Relaxed crystal structures

SrCdS2 (R-3m), relaxed in r2SCAN+rVV10:
{"group": "R-3m", "cell": {"a": 4.08, "c": 19.411}, "sites": [["Sr", "3a", 0, 0, 0], ["Cd", "3b", 0, 0, 0.5], ["S", "6c", 0, 0, 0.2419]]}

Ca2CdS3 (P-3m1), relaxed in r2SCAN+rVV10:
{"group": "P-3m1", "cell": {"a": 3.972, "c": 9.587}, "sites": [["Cd", "1a", 0, 0, 0], ["Ca", "2d", "1/3", "2/3", 0.6719], ["S", "2d", "1/3", "2/3", 0.1575], ["S", "1b", 0, 0, 0.5]]}

Sr2CdS3 (P-3m1), relaxed in r2SCAN+rVV10:
{"group": "P-3m1", "cell": {"a": 4.139, "c": 9.93}, "sites": [["Cd", "1a", 0, 0, 0], ["Sr", "2d", "1/3", "2/3", 0.6787], ["S", "2d", "1/3", "2/3", 0.1451], ["S", "1b", 0, 0, 0.5]]}

SrCa2Cd2S5 (R3m), relaxed in r2SCAN+rVV10:
{"group": "R3m", "cell": {"a": 4.013, "c": 48.271}, "sites": [["Ca", "3a", 0, 0, 0], ["Ca", "3a", 0, 0, 0.7959], ["Sr", "3a", 0, 0, 0.2007], ["Cd", "3a", 0, 0, 0.3979], ["Cd", "3a", 0, 0, 0.602], ["S", "3a", 0, 0, 0.7003], ["S", "3a", 0, 0, 0.0957], ["S", "3a", 0, 0, 0.4964], ["S", "3a", 0, 0, 0.9047], ["S", "3a", 0, 0, 0.2998]]}

NaSrCdInS4 (P2/m), relaxed in r2SCAN+rVV10:
{"group": "P2/m", "cell": {"a": 6.794, "b": 3.95, "c": 6.989, "beta": 109.07}, "sites": [["In", "1a", 0, 0, 0], ["Cd", "1e", 0.5, 0.5, 0], ["Na", "1g", 0.5, 0, 0.5], ["Sr", "1f", 0, 0.5, 0.5], ["S", "2n", 0.2381, 0.5, 0.2196], ["S", "2m", 0.7455, 0, 0.2211]]}

Ca2MgCdS4 (P2/m), relaxed in r2SCAN+rVV10:
{"group": "P2/m", "cell": {"a": 6.755, "b": 3.897, "c": 6.69, "beta": 109.72}, "sites": [["Cd", "1a", 0, 0, 0], ["Mg", "1e", 0.5, 0.5, 0], ["Ca", "1g", 0.5, 0, 0.5], ["Ca", "1f", 0, 0.5, 0.5], ["S", "2n", 0.2514, 0.5, 0.2352], ["S", "2m", 0.7384, 0, 0.2341]]}

Sr2CdS3 (P-3m1), relaxed in r2SCAN:
{"group": "P-3m1", "cell": {"a": 4.156, "c": 9.977}, "sites": [["Cd", "1a", 0, 0, 0], ["Sr", "2d", "1/3", "2/3", 0.6785], ["S", "2d", "1/3", "2/3", 0.1452], ["S", "1b", 0, 0, 0.5]]}

Sr2CdS3 (Pnma), relaxed in r2SCAN+rVV10:
{"group": "Pnma", "cell": {"a": 8.763, "b": 4.13, "c": 16.617}, "sites": [["Sr", "4c", 0.4044, 0.25, 0.7191], ["Sr", "4c", 0.2888, 0.25, 0.4516], ["Cd", "4c", 0.3966, 0.25, 0.1211], ["S", "4c", 0.3355, 0.25, 0.272], ["S", "4c", 0.127, 0.25, 0.072], ["S", "4c", 0.946, 0.25, 0.5954]]}

Sr2CdS3 (P2/m), relaxed in r2SCAN+rVV10:
{"group": "P2/m", "cell": {"a": 7.428, "b": 4.186, "c": 10.727, "beta": 106.66}, "sites": [["Cd", "2m", 0.3124, 0, 0.0617], ["Sr", "2m", 0.0911, 0, 0.3254], ["Sr", "2n", 0.6015, 0.5, 0.3348], ["S", "2m", 0.6874, 0, 0.1697], ["S", "2n", 0.2072, 0.5, 0.1634], ["S", "1g", 0.5, 0, 0.5], ["S", "1f", 0, 0.5, 0.5]]}
